Relaxed structures: V15Pt

One point defect at a time was put into V15Pt: V vacancy (site 1 of 4); Pt-on-V antisite (site 1 of 4); H interstitial. The perfect cell has 32 atoms. Its lattice was held, and the atoms relaxed.

V15Pt (Pm-3m), relaxed in r2SCAN:
{"group": "Pm-3m", "cell": {"a": 5.966}, "sites": [["Pt", "1b", 0.5, 0.5, 0.5], ["V", "1a", 0, 0, 0], ["V", "3c", 0, 0.5, 0.5], ["V", "3d", 0, 0, 0.5], ["V", "8g", 0.2462, 0.2462, 0.2462]]}

V15Pt (Pm-3m), relaxed in PBEsol:
{"group": "Pm-3m", "cell": {"a": 5.922}, "sites": [["Pt", "1b", 0.5, 0.5, 0.5], ["V", "1a", 0, 0, 0], ["V", "3c", 0, 0.5, 0.5], ["V", "3d", 0, 0, 0.5], ["V", "8g", 0.2459, 0.2459, 0.2459]]}

V15Pt (Pm-3m), relaxed in r2SCAN+SOC:
{"group": "Pm-3m", "cell": {"a": 5.965}, "sites": [["Pt", "1b", 0.5, 0.5, 0.5], ["V", "1a", 0, 0, 0], ["V", "3c", 0, 0.5, 0.5], ["V", "3d", 0, 0, 0.5], ["V", "8g", 0.2464, 0.2464, 0.2464]]}

A neutral V vacancy (site 1 of 4) in V15Pt (Pm-3m), 32-atom cell, relaxed in r2SCAN:
{"group": "Fm-3m", "cell": {"a": 11.932}, "sites": [["Pt", "8c", 0.25, 0.25, 0.25], ["V", "4b", 0, 0, 0.5], ["V", "24d", 0, 0.25, 0.25], ["V", "24e", 0, 0, 0.2576], ["V", "32f", 0.1145, 0.1145, 0.1145], ["V", "32f", 0.1257, 0.1257, 0.3743]]}

A neutral V vacancy (site 1 of 4) in V15Pt (Pm-3m), 32-atom cell, relaxed in PBEsol:
{"group": "Fm-3m", "cell": {"a": 11.845}, "sites": [["Pt", "8c", 0.25, 0.25, 0.25], ["V", "4b", 0, 0, 0.5], ["V", "24d", 0, 0.25, 0.25], ["V", "24e", 0, 0, 0.2567], ["V", "32f", 0.1157, 0.1157, 0.1157], ["V", "32f", 0.1251, 0.1251, 0.3749]]}

A neutral V vacancy (site 1 of 4) in V15Pt (Pm-3m), 32-atom cell, relaxed in r2SCAN+SOC:
{"group": "Fm-3m", "cell": {"a": 11.93}, "sites": [["Pt", "8c", 0.25, 0.25, 0.25], ["V", "4b", 0, 0, 0.5], ["V", "24d", 0, 0.25, 0.25], ["V", "24e", 0, 0, 0.2578], ["V", "32f", 0.1145, 0.1145, 0.1145], ["V", "32f", 0.1258, 0.1258, 0.3742]]}

A neutral Pt-on-V antisite (site 1 of 4) in V15Pt (Pm-3m), 32-atom cell, relaxed in r2SCAN:
{"group": "Fm-3m", "cell": {"a": 11.932}, "sites": [["Pt", "4a", 0, 0, 0], ["Pt", "8c", 0.25, 0.25, 0.25], ["V", "4b", 0, 0, 0.5], ["V", "24d", 0, 0.25, 0.25], ["V", "24e", 0, 0, 0.2516], ["V", "32f", 0.1224, 0.1224, 0.3776], ["V", "32f", 0.1256, 0.1256, 0.1256]]}

A neutral Pt-on-V antisite (site 1 of 4) in V15Pt (Pm-3m), 32-atom cell, relaxed in PBEsol:
{"group": "Fm-3m", "cell": {"a": 11.845}, "sites": [["Pt", "4a", 0, 0, 0], ["Pt", "8c", 0.25, 0.25, 0.25], ["V", "4b", 0, 0, 0.5], ["V", "24d", 0, 0.25, 0.25], ["V", "24e", 0, 0, 0.2512], ["V", "32f", 0.1224, 0.1224, 0.3776], ["V", "32f", 0.1254, 0.1254, 0.1254]]}

A neutral Pt-on-V antisite (site 1 of 4) in V15Pt (Pm-3m), 32-atom cell, relaxed in r2SCAN+SOC:
{"group": "Fm-3m", "cell": {"a": 11.93}, "sites": [["Pt", "4a", 0, 0, 0], ["Pt", "8c", 0.25, 0.25, 0.25], ["V", "4b", 0, 0, 0.5], ["V", "24d", 0, 0.25, 0.25], ["V", "24e", 0, 0, 0.2517], ["V", "32f", 0.1222, 0.1222, 0.3778], ["V", "32f", 0.1257, 0.1257, 0.1257]]}

A neutral H interstitial in V15Pt (Pm-3m), 32-atom cell, relaxed in r2SCAN:
33
Lattice="5.966 0 5.966 0 5.966 5.966 0 -5.966 5.966" pbc="T T T"
V 0.023 -0.01 2.953
V 1.489 1.416 4.434
V 1.492 -1.471 4.473
H 1.499 2.983 5.242
V 0.033 -2.983 5.938
V 0.023 -0.004 5.939
V 3.005 -0.012 5.938
V 1.488 -4.494 7.406
V 1.488 -1.472 7.406
V 4.513 -1.467 7.415
V 1.496 1.457 7.426
V 4.525 1.466 7.414
V 1.496 4.509 7.426
V 0.01 -2.983 8.908
Pt 3.018 -2.983 8.916
V 0.023 0.01 8.919
V 3 0.002 8.923
V 0.026 2.983 8.929
Pt 3.006 2.983 8.928
V 4.527 -4.497 10.445
V 4.527 -1.469 10.445
V 1.489 -1.416 10.4
V 1.492 1.471 10.439
V 4.51 1.467 10.439
V 4.51 4.499 10.439
V 3.07 -2.983 11.94
V 0.023 0.004 11.905
V 3.005 0.012 11.904
V 3.003 2.983 11.913
V 5.912 2.983 11.954
V 4.525 -1.466 13.38
V 4.513 1.467 13.381
V 3 -0.002 14.889

A neutral H interstitial in V15Pt (Pm-3m), 32-atom cell, relaxed in PBEsol:
33
Lattice="5.9224 0 5.9224 0 5.9224 5.9224 0 -5.9224 5.9224" pbc="T T T"
V 0.022 -0.012 2.93
V 1.48 -1.46 4.44
V 1.476 1.401 4.403
H 1.488 2.961 5.205
V 0.037 -2.961 5.895
V 0.023 -0.004 5.895
V 2.983 -0.011 5.894
V 1.477 -4.464 7.351
V 1.477 -1.458 7.351
V 4.479 -1.452 7.36
V 1.482 1.448 7.364
V 4.497 1.454 7.359
V 1.482 4.474 7.364
V 0.013 -2.961 8.85
Pt 2.994 -2.961 8.855
V 0.022 0.012 8.853
V 2.981 0.006 8.856
V 0.025 2.961 8.864
Pt 2.985 2.961 8.862
V 1.476 -1.401 10.325
V 4.496 -4.467 10.371
V 4.496 -1.456 10.371
V 1.48 1.46 10.363
V 4.479 1.455 10.366
V 4.479 4.468 10.366
V 0.023 0.004 11.818
V 2.983 0.011 11.816
V 2.978 2.961 11.827
V 3.052 -2.961 11.855
V 5.862 2.961 11.869
V 4.497 -1.454 13.282
V 4.479 1.452 13.283
V 2.981 -0.006 14.778

A neutral H interstitial in V15Pt (Pm-3m), 32-atom cell, relaxed in r2SCAN+SOC:
33
Lattice="5.9649 0 5.9649 0 5.9649 5.9649 0 -5.9649 5.9649" pbc="T T T"
V 0.024 -0.011 2.952
V 1.489 1.417 4.431
V 1.493 -1.471 4.471
H 1.498 2.982 5.246
V 0.034 -2.982 5.935
V 0.023 -0.003 5.938
V 3.004 -0.013 5.936
V 1.489 -4.492 7.405
V 1.489 -1.473 7.405
V 4.512 -1.467 7.415
V 1.498 1.457 7.426
V 4.524 1.467 7.413
V 1.498 4.508 7.426
V 0.01 -2.982 8.905
Pt 3.018 -2.982 8.914
V 0.024 0.011 8.917
V 2.999 0.002 8.921
V 0.028 2.982 8.928
Pt 3.006 2.982 8.927
V 4.525 -4.496 10.443
V 4.525 -1.469 10.443
V 1.489 -1.417 10.396
V 1.493 1.471 10.436
V 4.508 1.467 10.436
V 4.508 4.497 10.436
V 3.072 -2.982 11.938
V 0.023 0.003 11.903
V 3.004 0.013 11.901
V 3.003 2.982 11.911
V 5.907 2.982 11.954
V 4.524 -1.467 13.378
V 4.512 1.467 13.38
V 2.999 -0.002 14.886
